Relaxed structures: Sc3Sn3Si2

Shear strain was applied to Sc3Sn3Si2 between [1-100] and [11-20]. The strain is the decrease of the right angle between them, in hundredths of a radian. Indices refer to the conventional cell of the ordered crystal (P-62m). Only the atoms relaxed in the strained cells.

Sc3Sn3Si2 (P-62m), +1.8% shear strain between [1-100] and [11-20], relaxed in r2SCAN (VASP):
{"group": "Pm", "cell": {"a": 7.034, "b": 3.88, "c": 7.09, "beta": 119.22}, "sites": [["Sc", "1a", 0.0013, 0, 0.3983], ["Sc", "1a", 0.3975, 0, 0.0005], ["Sc", "1a", 0.6026, 0, 0.6019], ["Si", "1b", 0.3349, 0.5, 0.6647], ["Si", "1b", 0.6682, 0.5, 0.3367], ["Sn", "1b", 0.0013, 0.5, 0.7483], ["Sn", "1b", 0.2495, 0.5, 0.2489], ["Sn", "1b", 0.7448, 0.5, 0.0008]]}

Sc3Sn3Si2 (P-62m), +1.8% shear strain between [1-100] and [11-20], relaxed in PBEsol (GPAW):
{"group": "Pm", "cell": {"a": 6.985, "b": 3.804, "c": 7.04, "beta": 119.22}, "sites": [["Sc", "1a", 0.0011, 0, 0.3991], ["Sc", "1a", 0.3984, 0, 0.0004], ["Sc", "1a", 0.6017, 0, 0.601], ["Si", "1b", 0.3348, 0.5, 0.6649], ["Si", "1b", 0.6682, 0.5, 0.3365], ["Sn", "1b", 0.0011, 0.5, 0.75], ["Sn", "1b", 0.248, 0.5, 0.2475], ["Sn", "1b", 0.7468, 0.5, 0.0007]]}

Sc3Sn3Si2 (P-62m), +3.6% shear strain between [1-100] and [11-20], relaxed in r2SCAN (VASP):
{"group": "Pm", "cell": {"a": 6.979, "b": 3.88, "c": 7.09, "beta": 118.44}, "sites": [["Sc", "1a", 0.0022, 0, 0.3988], ["Sc", "1a", 0.3972, 0, 0.0007], ["Sc", "1a", 0.6026, 0, 0.6013], ["Si", "1b", 0.336, 0.5, 0.6631], ["Si", "1b", 0.6696, 0.5, 0.3392], ["Sn", "1b", 0.0021, 0.5, 0.7489], ["Sn", "1b", 0.2476, 0.5, 0.2466], ["Sn", "1b", 0.7429, 0.5, 0.0015]]}

Sc3Sn3Si2 (P-62m), +3.6% shear strain between [1-100] and [11-20], relaxed in PBEsol (GPAW):
{"group": "Pm", "cell": {"a": 6.93, "b": 3.804, "c": 7.04, "beta": 118.44}, "sites": [["Sc", "1a", 0.002, 0, 0.3997], ["Sc", "1a", 0.3981, 0, 0.0006], ["Sc", "1a", 0.6017, 0, 0.6005], ["Si", "1b", 0.3359, 0.5, 0.6633], ["Si", "1b", 0.6695, 0.5, 0.3388], ["Sn", "1b", 0.0018, 0.5, 0.7506], ["Sn", "1b", 0.2461, 0.5, 0.2453], ["Sn", "1b", 0.745, 0.5, 0.0012]]}

Sc3Sn3Si2 (P-62m), +5.4% shear strain between [1-100] and [11-20], relaxed in r2SCAN (VASP):
{"group": "Pm", "cell": {"a": 6.924, "b": 3.88, "c": 7.092, "beta": 117.66}, "sites": [["Sc", "1a", 0.0029, 0, 0.3994], ["Sc", "1a", 0.3968, 0, 0.0006], ["Sc", "1a", 0.6026, 0, 0.6007], ["Si", "1b", 0.3367, 0.5, 0.6614], ["Si", "1b", 0.6709, 0.5, 0.3411], ["Sn", "1b", 0.0027, 0.5, 0.7497], ["Sn", "1b", 0.2462, 0.5, 0.2449], ["Sn", "1b", 0.7413, 0.5, 0.002]]}

Sc3Sn3Si2 (P-62m), +5.4% shear strain between [1-100] and [11-20], relaxed in PBEsol (GPAW):
{"group": "Pm", "cell": {"a": 6.875, "b": 3.804, "c": 7.042, "beta": 117.66}, "sites": [["Sc", "1a", 0.0026, 0, 0.4004], ["Sc", "1a", 0.3978, 0, 0.0005], ["Sc", "1a", 0.6017, 0, 0.5999], ["Si", "1b", 0.3366, 0.5, 0.6618], ["Si", "1b", 0.6707, 0.5, 0.3407], ["Sn", "1b", 0.0023, 0.5, 0.7513], ["Sn", "1b", 0.2447, 0.5, 0.2437], ["Sn", "1b", 0.7435, 0.5, 0.0017]]}
